Relaxed structures from a DFT study of these cases:
- tetrakis(ethylmethylamido)hafnium adsorbed on a full inhibitor layer of aniline (bound by aniline + OH* → C6H6N* + H2O; 4.2 per nm²) on amorphous HfO2 with 6.7 OH per nm²
- the reaction Hf(NEtMe)4 → HfC12H32N4(H)* (in which the surface's O-H bond parts, with what it took from the surface in brackets; Hf(NEtMe)4 = tetrakis(ethylmethylamido)hafnium) at a full inhibitor layer of aniline (bound by aniline + OH* → C6H6N* + H2O; 4.2 per nm²) on amorphous HfO2 with 6.7 OH per nm²
- the reaction O-H* + Hf(NEtMe)4 → O-Hf(NEtMe)3* + HNEtMe (Hf(NEtMe)4 = tetrakis(ethylmethylamido)hafnium) at a full inhibitor layer of aniline (bound by aniline + OH* → C6H6N* + H2O; 4.2 per nm²) on amorphous HfO2 with 6.7 OH per nm²
- the reaction [C6H5N]H* + Hf(NEtMe)4 → [C6H5N]Hf(NEtMe)3* + HNEtMe (Hf(NEtMe)4 = tetrakis(ethylmethylamido)hafnium) at a full inhibitor layer of aniline (bound by aniline + OH* → C6H6N* + H2O; 4.2 per nm²) on amorphous HfO2 with 6.7 OH per nm²
- tetrakis(ethylmethylamido)hafnium adsorbed on a full inhibitor layer of aniline (bound by aniline + OH* → C6H6N* + H2O; 4.2 per nm²), less one molecule per cell, on amorphous HfO2 with 6.7 OH per nm²
- the reaction Hf(NEtMe)4 → HfC12H32N4(H)* (in which the surface's O-H bond parts, with what it took from the surface in brackets; Hf(NEtMe)4 = tetrakis(ethylmethylamido)hafnium) at a full inhibitor layer of aniline (bound by aniline + OH* → C6H6N* + H2O; 4.2 per nm²), less one molecule per cell, on amorphous HfO2 with 6.7 OH per nm²
- the reaction [C6H5N]H* + Hf(NEtMe)4 → [C6H5N]Hf(NEtMe)3* + HNEtMe (Hf(NEtMe)4 = tetrakis(ethylmethylamido)hafnium) at a full inhibitor layer of aniline (bound by aniline + OH* → C6H6N* + H2O; 4.2 per nm²), less one molecule per cell, on amorphous HfO2 with 6.7 OH per nm²
- the reaction O-H* + Hf(NEtMe)4 → O-Hf(NEtMe)3* + HNEtMe (Hf(NEtMe)4 = tetrakis(ethylmethylamido)hafnium) at a full inhibitor layer of aniline (bound by aniline + OH* → C6H6N* + H2O; 4.2 per nm²), less one molecule per cell, on amorphous HfO2 with 6.7 OH per nm²

They can include metastable forms and reference structures, such as a clean host or a free molecule. Learned potentials proposed many of the starting structures, and made any amorphous part.

A slab (C36H66Hf29N8O59), relaxed in r2SCAN+rVV10 with the first 49 atoms held:
198
Lattice="11.0452 0 0 -0.3012 10.8186 0 0 0 35" pbc="T T F"
H 3.936 6.808 6
O 4.147 7.473 6.655
H 0.503 1.544 7.021
H 2.618 3.776 7.005
O 1.034 0.885 7.479
O 1.971 3.436 7.627
H 6.892 8.544 7.691
O 1.544 9.102 7.869
O 9.528 8.735 8.066
Hf 3.057 7.979 8.209
H 4.377 10.627 8.22
O 2.018 6.307 8.3
O 4.565 9.685 8.311
O 6.901 8.257 8.61
Hf -0.088 9.996 8.559
O 10.165 4.413 8.75
Hf 2.333 1.742 8.914
O 4.261 1.958 8.916
Hf 1.026 4.792 8.981
H 6.879 6.044 8.958
O 9.872 0.572 9.287
O 6.962 5.309 9.578
O 7.571 2.533 9.751
Hf 8.725 8.243 9.782
O 1.72 0.124 9.932
Hf 5.617 9.168 10.042
O 1.548 3.061 10.13
Hf 8.717 4.309 10.109
O 3.958 7.954 10.117
Hf 5.618 2.347 10.356
O 9.403 6.454 10.389
O 10.53 9.066 10.431
O 5.564 0.263 10.567
Hf 8.797 1.012 10.78
O 7.66 9.826 10.836
O 0.983 5.385 10.872
O 5.046 4.194 10.951
O 6.887 7.56 10.973
O 9.74 2.813 11.216
Hf 6.206 5.764 11.69
O 1.466 8.172 11.661
Hf 0.733 10.249 11.7
Hf -0.152 6.857 11.828
Hf 0.517 3.438 11.92
O 7.726 4.499 11.956
O 4.279 2.079 12.061
O 6.846 1.814 12.203
Hf 3.387 7.977 12.179
O 5.192 9.052 12.168
O 9.972 0.179 12.251
O 1.011 1.501 12.379
O 4.138 6.127 12.365
O 10.301 5.043 12.61
O 2.785 10.166 12.57
Hf 5.175 0.316 12.657
Hf 4.028 3.948 12.76
O 9.39 8.098 12.764
Hf 7.362 8.708 12.758
O 2.058 4.093 13.206
O 5.781 4.384 13.546
O 6.708 6.912 13.458
O 6.657 10.465 13.541
Hf 7.425 3.176 13.598
O 0.425 9.893 13.736
O 0.376 6.901 13.942
Hf 10.712 1.043 13.986
O -0.081 3.123 14.214
O 8.794 1.73 14.284
O 3 8.1 14.302
O 4.37 0.252 14.527
Hf 10.307 5.161 14.582
O 3.843 3.055 14.726
O 8.33 4.713 14.745
Hf 10.091 8.586 14.72
Hf 2.245 10.11 14.742
O 7.948 8.762 14.816
O 6.405 1.979 14.97
O 1.532 1.172 15.103
Hf 1.854 3.195 15.091
Hf 7.854 0.165 15.204
H 5.526 4.937 15.234
Hf 7.395 6.603 15.34
O 9.586 10.535 15.377
Hf 1.902 6.954 15.548
O 9.458 6.806 15.595
O 1.008 4.998 15.693
O 0.93 8.632 15.944
Hf 4.736 1.672 15.977
O 5.774 5.425 16.048
H 7.329 3.801 16.425
O 6.421 0.165 16.681
H 4.011 10.066 16.843
N 3.18 10.659 16.776
H 9.743 3.754 16.894
O 3.124 6.271 16.928
O 2.889 3.015 16.995
N 6.807 7.64 17.072
C 7.691 3.321 17.313
H 9.335 8.515 17.281
H 5.888 7.322 17.367
H 0.947 0.391 17.502
H 6.227 10.461 17.493
C 9.044 3.299 17.591
H 2.437 2.623 17.759
N 5.392 2.77 17.837
H -0.036 7.166 17.847
Hf 4.201 4.832 17.884
H 0.05 5.404 18.021
C 7.326 8.45 18.047
C 2.995 0.058 18.078
C 8.674 8.849 18.068
C 6.764 2.746 18.183
C 1.658 0.392 18.321
H 6.632 5.467 18.298
H 9.579 6.269 18.321
C 10.661 6.316 18.438
H 4.872 2.35 18.615
C 9.518 2.73 18.763
H 1.561 8.327 18.777
N 5.823 5.617 18.895
H 10.574 2.754 18.991
H 4.619 10.573 18.991
H 5.486 8.57 19.145
C 6.526 8.88 19.128
C 3.882 0.014 19.165
C 9.217 9.492 19.167
H 10.28 9.699 19.169
C 7.243 2.146 19.348
H 1.888 6.005 19.256
O 3.238 4.598 19.519
C 1.244 0.673 19.621
C 8.601 2.159 19.637
C 1.957 7.945 19.725
H 3.045 7.962 19.659
H 0.2 0.901 19.797
H 8.283 5.294 19.819
C 0.027 6.462 19.887
H 6.552 1.673 20.036
N 1.499 6.578 20.006
C 6.273 5.986 20.145
C 7.074 9.53 20.223
H 10.613 7.341 20.347
C 8.433 9.816 20.267
C 3.454 0.29 20.45
H 10.749 5.593 20.462
C 7.623 5.814 20.507
H 1.648 8.618 20.523
H 8.939 1.709 20.56
C 2.131 0.633 20.688
H 0.64 2.851 20.845
H 4.402 6.816 20.8
H 5.268 3.659 20.859
C 5.429 6.602 21.078
H 6.438 9.771 21.069
H 8.872 10.269 21.148
H 4.155 0.229 21.273
H 10.159 3.6 21.315
H 5.1 2.045 21.543
Hf 2.597 4.944 21.547
H 1.799 0.854 21.692
C 0.07 3.215 21.708
C 8.105 6.295 21.712
C 5.111 3.118 21.796
H 9.152 6.168 21.955
H 10.465 1.17 22.073
H 7.233 3.172 22.195
H 3.396 8.932 22.158
N 3.811 3.487 22.332
N 0.822 4.29 22.324
C 5.917 7.069 22.289
H 1.271 7.588 22.347
C 10.799 2.042 22.641
C 7.259 6.934 22.616
C 6.297 3.376 22.723
H 6.319 4.42 23.039
N 2.825 6.365 23.028
H 5.236 7.561 22.968
C 2.026 7.575 23.14
C 2.831 8.872 23.089
H 2.169 9.741 23.145
H 0.632 1.749 23.221
H 3.543 1.632 23.318
H 10.005 2.299 23.343
H 10.136 4.859 23.397
C 3.488 2.717 23.517
C 0.175 4.74 23.544
H 6.267 2.741 23.61
H 7.641 7.314 23.555
H 2.48 2.951 23.858
H 0.584 5.691 23.87
H 3.535 8.942 23.92
H 1.461 7.561 24.088
H 4.244 5.296 24.15
C 3.505 6.084 24.282
H 4.171 2.917 24.353
H 0.301 4.026 24.37
H 4.032 6.96 24.684
H 2.792 5.762 25.06

A slab (C33H57Hf29N7O59), relaxed in r2SCAN+rVV10 with the first 49 atoms held:
185
Lattice="11.0452 0 0 -0.3012 10.8186 0 0 0 35" pbc="T T F"
H 3.936 6.808 6
O 4.147 7.473 6.655
H 0.503 1.544 7.021
H 2.618 3.776 7.005
O 1.034 0.885 7.479
O 1.971 3.436 7.627
H 6.892 8.544 7.691
O 1.544 9.102 7.869
O 9.528 8.735 8.066
Hf 3.057 7.979 8.209
H 4.377 10.627 8.22
O 2.018 6.307 8.3
O 4.565 9.685 8.311
O 6.901 8.257 8.61
Hf -0.088 9.996 8.559
O 10.165 4.413 8.75
Hf 2.333 1.742 8.914
O 4.261 1.958 8.916
Hf 1.026 4.792 8.981
H 6.879 6.044 8.958
O 9.872 0.572 9.287
O 6.962 5.309 9.578
O 7.571 2.533 9.751
Hf 8.725 8.243 9.782
O 1.72 0.124 9.932
Hf 5.617 9.168 10.042
O 1.548 3.061 10.13
Hf 8.717 4.309 10.109
O 3.958 7.954 10.117
Hf 5.618 2.347 10.356
O 9.403 6.454 10.389
O 10.53 9.066 10.431
O 5.564 0.263 10.567
Hf 8.797 1.012 10.78
O 7.66 9.826 10.836
O 0.983 5.385 10.872
O 5.046 4.194 10.951
O 6.887 7.56 10.973
O 9.74 2.813 11.216
Hf 6.206 5.764 11.69
O 1.466 8.172 11.661
Hf 0.733 10.249 11.7
Hf -0.152 6.857 11.828
Hf 0.517 3.438 11.92
O 7.726 4.499 11.956
O 4.279 2.079 12.061
O 6.846 1.814 12.203
Hf 3.387 7.977 12.179
O 5.192 9.052 12.168
O 9.972 0.179 12.25
O 1.009 1.502 12.38
O 4.135 6.124 12.364
Hf 5.183 0.315 12.65
O 10.3 5.039 12.608
O 2.784 10.17 12.563
Hf 4.025 3.948 12.76
O 9.396 8.096 12.769
Hf 7.367 8.703 12.758
O 2.056 4.094 13.215
O 5.778 4.38 13.548
O 6.713 6.908 13.461
O 6.66 10.463 13.539
Hf 7.424 3.176 13.608
O 0.422 9.896 13.736
O 0.386 6.893 13.931
Hf 10.713 1.043 13.988
O -0.081 3.123 14.219
O 8.796 1.728 14.27
O 3.004 8.111 14.286
O 4.372 0.268 14.513
Hf 10.312 5.156 14.582
O 3.84 3.068 14.743
Hf 10.1 8.59 14.732
Hf 2.25 10.113 14.729
O 8.332 4.713 14.762
O 7.955 8.76 14.813
O 6.416 1.982 14.997
O 1.532 1.176 15.104
Hf 1.846 3.2 15.102
Hf 7.86 0.161 15.199
H 5.523 4.985 15.21
Hf 7.423 6.603 15.347
O 9.586 10.535 15.389
Hf 1.901 6.956 15.52
O 9.484 6.801 15.596
O 0.994 5.001 15.712
O 0.937 8.628 15.931
Hf 4.726 1.676 15.97
O 5.78 5.455 16.032
H 7.332 3.973 16.616
O 6.43 0.085 16.666
N 3.204 10.637 16.741
O 3.174 6.264 16.839
H 4.05 10.063 16.754
H 9.758 3.648 16.936
O 2.873 3.001 17.009
N 6.986 7.603 17.146
C 7.691 3.304 17.378
H 5.997 7.502 17.36
H 0.965 0.293 17.498
C 9.049 3.097 17.55
H 6.285 10.467 17.516
H 9.633 7.858 17.558
H 2.415 2.612 17.77
N 5.375 2.75 17.842
Hf 4.194 4.855 17.846
H 6.564 5.635 18.142
C 2.699 10.672 18.053
C 6.755 2.621 18.152
C 7.608 8.219 18.209
C 1.659 0.147 18.32
C 9.009 8.284 18.332
C 9.516 2.209 18.509
H 10.578 2.052 18.64
H 4.845 2.312 18.603
N 5.82 5.617 18.835
H 4.606 10.228 18.93
C 7.228 1.75 19.138
C 3.562 10.437 19.129
H 5.768 8.606 19.247
C 8.591 1.548 19.308
C 6.847 8.723 19.285
H 8.386 5.318 19.374
O 3.204 4.659 19.496
C 9.599 8.735 19.501
C 1.21 0.167 19.635
H 10.679 8.703 19.58
H 0.162 0.351 19.827
H 6.526 1.195 19.751
H 8.922 0.844 20.061
C 6.403 5.769 20.076
C 7.79 5.603 20.235
C 7.449 9.178 20.449
C 3.102 10.453 20.434
H 0.866 2.583 20.573
C 8.833 9.178 20.575
C 1.766 10.724 20.697
H 5.366 3.292 20.801
H 10.368 3.378 20.877
H 4.623 6.451 21.057
C 5.662 6.167 21.194
H 3.794 10.252 21.241
H 5.063 1.616 21.265
H 6.826 9.497 21.279
C 0.232 2.996 21.368
C 8.4 5.852 21.449
Hf 2.863 4.584 21.495
H 9.479 5.783 21.512
H 9.305 9.486 21.501
H 2.41 7.686 21.564
C 5.175 2.639 21.662
H 1.392 10.726 21.713
H 10.436 1.036 21.779
H 7.301 2.486 21.999
N 0.952 4.086 22.009
C 10.869 1.876 22.325
N 3.921 3.046 22.283
C 6.274 6.358 22.426
C 6.395 2.685 22.577
C 7.648 6.208 22.567
C 2.509 7.498 22.642
N 2.921 6.122 22.847
H 4.418 8.54 22.77
H 0.683 1.512 22.892
H 10.116 2.221 23.034
H 6.496 3.673 23.029
H 10.189 4.544 23.004
H 3.562 1.144 23.128
H 1.499 7.652 23.069
C 0.227 4.608 23.16
H 3.003 9.541 23.154
H 0.481 5.653 23.333
H 5.666 6.655 23.272
C 3.439 8.545 23.252
H 6.332 1.939 23.372
C 3.551 2.211 23.404
H 8.128 6.391 23.52
H 2.542 2.456 23.74
H 0.444 4.055 24.085
C 3.082 5.782 24.248
H 4.227 2.332 24.26
H 3.585 8.366 24.318
H 3.14 4.699 24.378
H 3.993 6.201 24.697
H 2.229 6.138 24.848

A slab (C36H66Hf29N8O59), relaxed in r2SCAN+rVV10 with the first 49 atoms held:
198
Lattice="11.0452 0 0 -0.3012 10.8186 0 0 0 35" pbc="T T F"
H 3.936 6.808 6
O 4.147 7.473 6.655
H 0.503 1.544 7.021
H 2.618 3.776 7.005
O 1.034 0.885 7.479
O 1.971 3.436 7.627
H 6.892 8.544 7.691
O 1.544 9.102 7.869
O 9.528 8.735 8.066
Hf 3.057 7.979 8.209
H 4.377 10.627 8.22
O 2.018 6.307 8.3
O 4.565 9.685 8.311
O 6.901 8.257 8.61
Hf -0.088 9.996 8.559
O 10.165 4.413 8.75
Hf 2.333 1.742 8.914
O 4.261 1.958 8.916
Hf 1.026 4.792 8.981
H 6.879 6.044 8.958
O 9.872 0.572 9.287
O 6.962 5.309 9.578
O 7.571 2.533 9.751
Hf 8.725 8.243 9.782
O 1.72 0.124 9.932
Hf 5.617 9.168 10.042
O 1.548 3.061 10.13
Hf 8.717 4.309 10.109
O 3.958 7.954 10.117
Hf 5.618 2.347 10.356
O 9.403 6.454 10.389
O 10.53 9.066 10.431
O 5.564 0.263 10.567
Hf 8.797 1.012 10.78
O 7.66 9.826 10.836
O 0.983 5.385 10.872
O 5.046 4.194 10.951
O 6.887 7.56 10.973
O 9.74 2.813 11.216
Hf 6.206 5.764 11.69
O 1.466 8.172 11.661
Hf 0.733 10.249 11.7
Hf -0.152 6.857 11.828
Hf 0.517 3.438 11.92
O 7.726 4.499 11.956
O 4.279 2.079 12.061
O 6.846 1.814 12.203
Hf 3.387 7.977 12.179
O 5.192 9.052 12.168
O 9.966 0.184 12.263
O 4.188 6.134 12.348
O 1.006 1.487 12.355
Hf 5.156 0.3 12.643
O 10.275 5.036 12.585
O 2.793 10.181 12.563
Hf 4.048 3.963 12.825
O 9.399 8.109 12.792
Hf 7.377 8.695 12.754
O 2.069 4.021 13.115
O 6.759 6.889 13.473
O 6.704 10.464 13.507
Hf 7.484 3.166 13.564
O 5.816 4.344 13.624
O 0.445 9.911 13.726
O 0.372 6.867 13.921
Hf 10.781 1.068 13.987
O -0.051 3.156 14.184
O 8.855 1.759 14.304
O 2.996 8.102 14.273
O 4.471 0.025 14.566
Hf 10.25 5.16 14.569
O 3.862 2.772 14.722
Hf 10.158 8.603 14.74
O 8.291 4.713 14.838
Hf 2.24 10.05 14.762
O 7.928 8.746 14.881
O 6.502 1.921 14.955
H 5.686 5.005 15.021
O 1.57 1.227 15.098
Hf 1.876 3.338 15.057
O 3.212 5.184 15.091
Hf 7.905 0.158 15.166
Hf 7.475 6.669 15.375
O 9.62 10.535 15.368
Hf 1.931 6.798 15.463
O 9.493 6.827 15.621
O 0.754 5.004 15.826
Hf 4.846 1.516 15.878
O 5.791 5.47 15.925
O 0.941 8.631 15.867
O 6.534 0.178 16.719
H 7.595 3.425 16.698
N 3.142 10.661 16.854
Hf 4.059 5.003 16.96
H 3.921 10.027 17.049
O 2.611 3.419 17.079
H 0.925 0.604 17.249
O 2.829 6.549 17.251
N 6.957 7.452 17.297
H 9.458 8.338 17.305
H 6.323 10.439 17.51
H 2.354 2.761 17.738
N 5.144 2.911 17.659
H 6.064 7.138 17.664
C 7.575 3.198 17.756
H 9.684 3.428 17.982
H 10.818 6.065 17.971
C 8.806 8.86 17.991
C 2.883 0.258 18.062
C 1.55 0.7 18.128
C 7.464 8.45 18.089
H 4.424 2.646 18.33
C 6.352 2.911 18.379
C 8.75 3.206 18.491
H 0.854 4.148 18.536
H 0.083 7.597 18.769
H 10.396 10.035 18.76
N 4.79 5.513 18.943
H 1.858 6.23 18.923
C 9.346 9.792 18.857
C -0.123 6.54 18.953
H 5.582 4.897 19.124
H 8.792 6.522 19.135
C 6.682 9.101 19.07
H 4.688 0.008 19.213
C 3.657 0.349 19.235
H 3.126 7.622 19.215
H 5.643 8.811 19.18
C 1.042 1.25 19.299
H 0.006 1.571 19.314
C 1.071 4.488 19.55
N 1.108 5.966 19.586
C 6.353 2.67 19.761
H 2.046 4.09 19.844
C 9.662 6.347 19.768
C 8.574 10.388 19.849
C 8.738 2.955 19.86
C 4.782 6.446 19.944
C 7.231 10.037 19.936
H 9.587 5.33 20.146
C 3.798 7.464 20.052
H 0.317 4.117 20.24
H 5.411 2.461 20.257
C 3.137 0.894 20.399
C 1.827 1.362 20.442
H 9.656 2.96 20.436
H 9.304 0.296 20.527
C 7.532 2.695 20.492
H 9.598 7.035 20.614
H 6.596 10.491 20.689
H 6.591 5.698 20.835
H 0.226 8.407 20.796
C 5.81 6.449 20.918
H 3.919 4.123 21.076
C 3.881 8.425 21.068
H 3.164 9.234 21.072
H 3.764 0.951 21.284
H 1.421 1.788 21.351
H 0.92 9.882 21.448
H 7.505 2.502 21.56
C 0.446 8.934 21.735
Hf 1.708 6.363 21.756
C 5.86 7.393 21.92
H 8.481 5.119 22.03
C 4.888 8.389 22.02
C 3.963 4.183 22.166
H 10.515 9.162 22.186
H 5.023 4.306 22.424
H 10.592 3.276 22.462
H 3.628 3.215 22.578
H 1.285 3.545 22.627
N 0.163 5.316 22.618
H 6.684 7.371 22.625
N 1.308 8.139 22.59
N 3.142 5.266 22.652
H 4.942 9.144 22.796
C 0.307 3.91 22.943
H 9.96 6.943 22.993
C 8.736 5.177 23.089
C 10.062 5.902 23.306
H 8.761 4.161 23.486
H 2.173 9.82 23.471
H 7.933 5.706 23.607
C 1.779 8.833 23.768
H 0.221 3.736 24.028
C 3.084 5.338 24.105
H 2.629 8.28 24.182
H 10.264 5.923 24.393
H 2.256 6.005 24.391
H 4.61 6.839 24.421
H 2.818 4.349 24.513
H 5.211 5.185 24.518
H -0.149 9.56 24.473
C 4.367 5.833 24.763
C 0.717 9.013 24.849
H 0.372 8.042 25.209
H 1.123 9.571 25.695
H 4.259 5.844 25.85

A slab (C36H66Hf29N8O59), relaxed in r2SCAN+rVV10 with the first 49 atoms held:
198
Lattice="11.0452 0 0 -0.3012 10.8186 0 0 0 35" pbc="T T F"
H 3.936 6.808 6
O 4.147 7.473 6.655
H 0.503 1.544 7.021
H 2.618 3.776 7.005
O 1.034 0.885 7.479
O 1.971 3.436 7.627
H 6.892 8.544 7.691
O 1.544 9.102 7.869
O 9.528 8.735 8.066
Hf 3.057 7.979 8.209
H 4.377 10.627 8.22
O 2.018 6.307 8.3
O 4.565 9.685 8.311
O 6.901 8.257 8.61
Hf -0.088 9.996 8.559
O 10.165 4.413 8.75
Hf 2.333 1.742 8.914
O 4.261 1.958 8.916
Hf 1.026 4.792 8.981
H 6.879 6.044 8.958
O 9.872 0.572 9.287
O 6.962 5.309 9.578
O 7.571 2.533 9.751
Hf 8.725 8.243 9.782
O 1.72 0.124 9.932
Hf 5.617 9.168 10.042
O 1.548 3.061 10.13
Hf 8.717 4.309 10.109
O 3.958 7.954 10.117
Hf 5.618 2.347 10.356
O 9.403 6.454 10.389
O 10.53 9.066 10.431
O 5.564 0.263 10.567
Hf 8.797 1.012 10.78
O 7.66 9.826 10.836
O 0.983 5.385 10.872
O 5.046 4.194 10.951
O 6.887 7.56 10.973
O 9.74 2.813 11.216
Hf 6.206 5.764 11.69
O 1.466 8.172 11.661
Hf 0.733 10.249 11.7
Hf -0.152 6.857 11.828
Hf 0.517 3.438 11.92
O 7.726 4.499 11.956
O 4.279 2.079 12.061
O 6.846 1.814 12.203
Hf 3.387 7.977 12.179
O 5.192 9.052 12.168
O 9.978 0.188 12.258
O 1.009 1.503 12.366
O 4.176 6.135 12.354
O 10.293 5.04 12.618
O 2.779 10.183 12.56
Hf 5.159 0.311 12.655
Hf 7.39 8.698 12.746
Hf 4.04 3.945 12.798
O 9.416 8.106 12.802
O 2.064 4.086 13.161
O 6.767 6.894 13.47
O 6.706 10.464 13.481
Hf 7.448 3.173 13.594
O 5.789 4.382 13.606
O 0.43 9.913 13.736
O 0.405 6.854 13.936
Hf 10.771 1.077 13.998
O -0.03 3.155 14.226
O 8.84 1.769 14.262
O 3.006 8.094 14.252
O 4.423 0.097 14.554
O 3.862 2.789 14.633
Hf 10.255 5.134 14.611
Hf 2.233 10.093 14.747
O 8.284 4.732 14.805
Hf 10.149 8.619 14.761
O 6.452 1.905 14.936
O 7.936 8.755 14.86
H 5.625 5.074 14.996
Hf 7.857 0.19 15.139
O 1.577 1.222 15.095
Hf 1.918 3.359 15.085
O 3.211 5.146 15.341
Hf 7.473 6.683 15.356
Hf 1.936 6.816 15.393
O 9.587 10.551 15.38
O 9.494 6.835 15.615
Hf 4.761 1.578 15.932
O 0.799 5.012 15.863
O 5.777 5.538 15.892
O 0.966 8.601 15.878
O 6.332 0.018 16.554
N 3.102 10.656 16.843
H 3.839 9.955 16.94
O 3.021 3.087 17.027
Hf 4.242 4.916 17.106
O 3.158 6.825 17.16
N 6.752 7.594 17.195
H 1.187 1.229 17.316
H 5.738 7.623 17.272
H 7.698 1.331 17.412
N 5.64 3.078 17.443
H 6.141 10.35 17.387
H 10.09 1.861 17.48
C 8.016 2.355 17.547
H 9.355 7.894 17.549
C 9.368 2.657 17.64
C 7.03 3.331 17.704
H 2.611 2.758 17.841
C 9.778 3.948 17.937
H 10.826 4.205 17.997
H 2.866 7.223 17.988
C 2.359 10.67 18.029
C 7.459 4.598 18.115
C 7.34 8.458 18.069
C 1.546 0.694 18.186
C 8.809 4.908 18.216
C 8.746 8.548 18.16
H 5.18 2.899 18.338
H 6.733 5.372 18.339
H 9.109 5.906 18.513
H 5.516 9.232 18.931
C 6.601 9.305 18.931
H 3.568 9.209 19.018
C 9.359 9.406 19.048
H 10.44 9.422 19.084
C 2.716 9.872 19.123
N 4.19 5.023 19.241
C 0.901 0.798 19.409
H 0.054 1.468 19.498
H 3.684 1.578 19.656
C 2.891 5.27 19.712
H 5.411 1.944 19.821
H 3.031 7.415 19.806
C 7.228 10.183 19.81
H 2.384 3.186 19.913
C 2.371 6.565 19.942
C 8.613 10.239 19.882
C 2.022 4.2 20.031
H 5.512 7.003 20.123
C 1.057 6.777 20.348
C 2.05 9.958 20.336
C 4.512 1.678 20.381
H 7.683 6.278 20.366
C 1.299 0.03 20.499
H 6.99 2.575 20.523
C 0.742 4.413 20.508
H 0.69 7.79 20.463
H 6.626 10.813 20.456
H 9.403 0.072 20.591
C 0.232 5.7 20.644
H 9.136 3.824 20.692
H 4.695 0.667 20.765
H 9.29 2.073 20.771
H 0.133 3.554 20.75
H 7.631 8 20.822
H 10.261 5.861 20.985
N 5.816 6.898 21.091
C 7.291 6.997 21.081
H 2.37 9.338 21.167
C 8.916 2.949 21.302
H 5.328 8.95 21.332
H 0.782 0.104 21.448
N 4.228 2.633 21.419
Hf 4.892 4.593 21.361
C 7.413 2.855 21.49
H 2.362 1.76 21.825
N 6.814 4.104 21.923
H 4.111 7.794 21.895
C 5.184 8 21.861
H 7.682 6.737 22.058
H 7.164 2.036 22.193
H 9.454 3.032 22.248
C 3.253 2.113 22.364
H 2.23 6.078 22.351
H 4.061 0.103 22.664
H 2.915 2.932 22.999
H 8.474 4.923 22.982
C 7.438 4.588 23.135
N 3.927 5.132 23.082
C 3.772 0.98 23.249
C 2.607 5.701 23.299
C 5.72 8.135 23.271
H 6.775 8.411 23.279
H 1.913 4.899 23.609
H 6.884 5.431 23.553
H 4.645 1.307 23.818
H 5.587 7.208 23.83
H 5.172 8.924 23.791
H 7.471 3.806 23.914
H 2.999 0.662 23.954
H 5.228 3.795 24.076
H 3.155 7.668 24.055
C 4.435 4.511 24.299
C 2.533 6.818 24.337
H 1.501 7.167 24.424
H 3.637 3.955 24.813
H 4.837 5.239 25.018
H 2.85 6.481 25.326
